Relaxed structures: Fd-3m C(110) on P2/c ScNbO4(110)

4 cells of C(110) on 1 of ScNbO4(110), with [1-10] along [001]; the film is strained by +4.7% and +1.0% in the plane and −0.4% along its normal. The learned potential PET-MAD placed the film on the substrate, for up to three pairs of terminations. DFT then relaxed up to 6 Å on each side of the interface, with the rest of the substrate held and the rest of the film rigid, and the same atoms of each slab alone.

The interface (C88H8Nb10O40Sc10), relaxed in r2SCAN+rVV10:
156
Lattice="5.0889 0 0 -0.0962 7.4417 0 0 0 46.08" pbc="T T F"
O 3.832 0.839 6.673
O 4.315 4.289 6.729
Sc 4.082 6.288 7.31
Nb 3.822 2.581 7.405
O 2.097 2.981 7.798
O 0.758 6.882 7.907
O 4.709 2.303 9.046
O 3.103 5.982 9.04
Nb 1.427 6.907 9.621
Sc 1.402 3.164 9.672
O 2.261 1.176 9.872
O 0.499 4.988 9.907
O 3.152 3.673 10.746
O 4.894 7.287 10.697
Sc 3.98 1.618 10.965
Nb 3.972 5.343 10.973
O 2.365 6.351 11.48
O 0.609 2.643 11.6
O 4.734 5.283 12.686
O 3.023 1.581 12.781
Nb 1.417 2.604 13.295
Sc 1.369 6.321 13.299
O 2.19 4.303 13.518
O 0.478 0.673 13.552
O 4.899 2.946 14.388
O 3.091 6.758 14.422
Nb 3.961 1.015 14.645
Sc 3.913 4.74 14.641
O 2.355 2.038 15.159
O 0.547 5.778 15.254
O 4.734 0.959 16.357
O 2.926 4.699 16.452
Sc 1.369 1.997 16.97
Nb 1.32 5.722 16.967
O 0.382 3.791 17.223
O 2.094 7.421 17.189
O 3.091 2.433 18.094
O 4.803 6.064 18.06
Sc 3.913 0.416 18.313
Nb 3.865 4.132 18.317
O 2.259 5.156 18.831
O 0.547 1.454 18.926
O 2.966 0.356 20.113
O 4.605 4.076 20.052
Nb 1.382 1.368 20.607
Sc 1.239 5.108 20.643
O 2.102 3.094 20.785
O 0.265 6.924 20.813
O 4.982 1.787 21.922
Sc 3.795 3.491 22.003
O 2.832 5.491 21.991
Nb 3.818 7.151 22.042
O 2.363 0.804 22.454
O 0.278 4.721 22.564
O 2.433 3.217 23.518
O 4.781 7.212 23.552
Sc 1.031 1.389 23.904
Nb 1.422 4.675 24.094
O -0.02 3.055 24.677
O 2.152 6.362 24.808
C 2.198 7.139 26.048
C 3.592 0.529 26.107
C 1.031 0.608 26.054
C 4.845 3.493 26.05
C 2.287 3.589 26.23
C 3.503 4.268 26.166
C 0.996 4.364 26.172
C 4.739 7.32 26.186
C 1.036 1.577 27.237
C 3.566 1.597 27.204
C 2.285 2.459 27.216
C 4.841 2.478 27.217
C 3.512 5.341 27.232
C 4.769 6.211 27.219
C 0.962 5.338 27.291
C 2.221 6.216 27.268
C 1.036 0.658 28.514
C 3.578 0.659 28.51
C 4.811 3.438 28.501
C 2.271 3.453 28.514
C 0.979 4.376 28.527
C 3.529 4.369 28.514
C 2.224 7.17 28.51
C 4.761 7.186 28.51
C 1.019 1.586 29.762
C 3.564 1.586 29.762
C 2.279 2.518 29.762
C 4.823 2.518 29.762
C 0.971 5.307 29.762
C 3.516 5.307 29.762
C 2.231 6.239 29.762
C 4.775 6.239 29.762
C 1.03 0.658 31.016
C 3.575 0.658 31.016
C 2.267 3.447 31.016
C 4.812 3.447 31.016
C 0.982 4.378 31.016
C 3.527 4.378 31.016
C 2.219 7.168 31.016
C 4.764 7.168 31.016
C 1.019 1.586 32.27
C 3.564 1.586 32.27
C 2.279 2.518 32.27
C 4.823 2.518 32.27
C 0.971 5.307 32.27
C 3.516 5.307 32.27
C 2.231 6.239 32.27
C 4.775 6.239 32.27
C 1.03 0.658 33.523
C 3.575 0.658 33.523
C 2.267 3.447 33.523
C 4.812 3.447 33.523
C 0.982 4.378 33.523
C 3.527 4.378 33.523
C 2.219 7.168 33.523
C 4.764 7.168 33.523
C 1.019 1.586 34.777
C 3.564 1.586 34.777
C 2.279 2.518 34.777
C 4.823 2.518 34.777
C 0.971 5.307 34.777
C 3.516 5.307 34.777
C 2.231 6.239 34.777
C 4.775 6.239 34.777
C 1.03 0.658 36.026
C 3.574 0.658 36.026
C 2.267 3.446 36.026
C 4.811 3.446 36.026
C 0.982 4.378 36.026
C 3.526 4.378 36.026
C 2.219 7.167 36.026
C 4.763 7.167 36.026
C 1.018 1.592 37.279
C 3.563 1.592 37.279
C 2.278 2.512 37.279
C 4.823 2.512 37.279
C 0.97 5.313 37.279
C 3.515 5.313 37.279
C 2.23 6.233 37.279
C 4.774 6.233 37.279
C 1.033 0.629 38.487
C 3.577 0.629 38.487
C 2.263 3.476 38.487
C 4.807 3.476 38.487
C 0.985 4.349 38.487
C 3.529 4.349 38.487
C 2.215 7.197 38.487
C 4.759 7.197 38.487
H 1.036 1.208 39.415
H 3.581 1.208 39.415
H 2.261 2.897 39.416
H 4.805 2.897 39.416
H 0.988 4.929 39.415
H 3.533 4.929 39.415
H 2.213 6.618 39.416
H 4.757 6.618 39.416

The strained slab of Fd-3m C(110) alone (C88H8), relaxed in r2SCAN+rVV10:
96
Lattice="5.0889 0 0 -0.0962 7.4417 0 0 0 26.88" pbc="T T F"
C 1.057 0.517 6.831
C 3.604 0.521 6.83
C 2.298 3.561 6.834
C 4.842 3.56 6.837
C 1.017 4.239 6.836
C 3.562 4.239 6.836
C 2.243 7.282 6.832
C 4.786 7.279 6.832
C 1.048 1.611 7.844
C 3.592 1.615 7.846
C 2.308 2.466 7.848
C 4.857 2.464 7.849
C 0.997 5.337 7.849
C 3.542 5.337 7.849
C 2.26 6.187 7.847
C 4.805 6.186 7.846
C 1.061 0.64 9.143
C 3.61 0.64 9.147
C 2.3 3.438 9.148
C 4.845 3.437 9.147
C 1.016 4.36 9.147
C 3.56 4.359 9.145
C 2.252 7.16 9.147
C 4.796 7.156 9.144
C 1.05 1.573 10.393
C 3.595 1.573 10.393
C 2.309 2.504 10.393
C 4.854 2.504 10.393
C 1.002 5.294 10.393
C 3.546 5.294 10.393
C 2.261 6.225 10.393
C 4.806 6.225 10.393
C 1.061 0.644 11.647
C 3.606 0.644 11.647
C 2.298 3.433 11.647
C 4.843 3.433 11.647
C 1.013 4.365 11.647
C 3.558 4.365 11.647
C 2.25 7.154 11.647
C 4.795 7.154 11.647
C 1.05 1.573 12.9
C 3.595 1.573 12.9
C 2.309 2.504 12.9
C 4.854 2.504 12.9
C 1.002 5.294 12.9
C 3.546 5.294 12.9
C 2.261 6.225 12.9
C 4.806 6.225 12.9
C 1.061 0.644 14.154
C 3.606 0.644 14.154
C 2.298 3.433 14.154
C 4.843 3.433 14.154
C 1.013 4.365 14.154
C 3.558 4.365 14.154
C 2.25 7.154 14.154
C 4.795 7.154 14.154
C 1.05 1.573 15.407
C 3.595 1.573 15.407
C 2.309 2.504 15.408
C 4.854 2.504 15.408
C 1.002 5.294 15.407
C 3.546 5.294 15.407
C 2.261 6.225 15.408
C 4.806 6.225 15.408
C 1.061 0.644 16.657
C 3.605 0.644 16.657
C 2.298 3.433 16.657
C 4.842 3.433 16.657
C 1.013 4.365 16.657
C 3.557 4.365 16.657
C 2.25 7.154 16.657
C 4.794 7.154 16.657
C 1.049 1.579 17.91
C 3.594 1.579 17.91
C 2.309 2.498 17.91
C 4.853 2.498 17.91
C 1.001 5.299 17.91
C 3.546 5.299 17.91
C 2.261 6.219 17.91
C 4.805 6.219 17.91
C 1.064 0.615 19.118
C 3.608 0.615 19.118
C 2.294 3.462 19.118
C 4.838 3.462 19.118
C 1.016 4.336 19.118
C 3.56 4.336 19.118
C 2.245 7.183 19.118
C 4.79 7.183 19.118
H 1.067 1.195 20.046
H 3.612 1.195 20.046
H 2.292 2.884 20.047
H 4.836 2.884 20.047
H 1.019 4.916 20.046
H 3.563 4.916 20.046
H 2.244 6.604 20.047
H 4.788 6.604 20.047
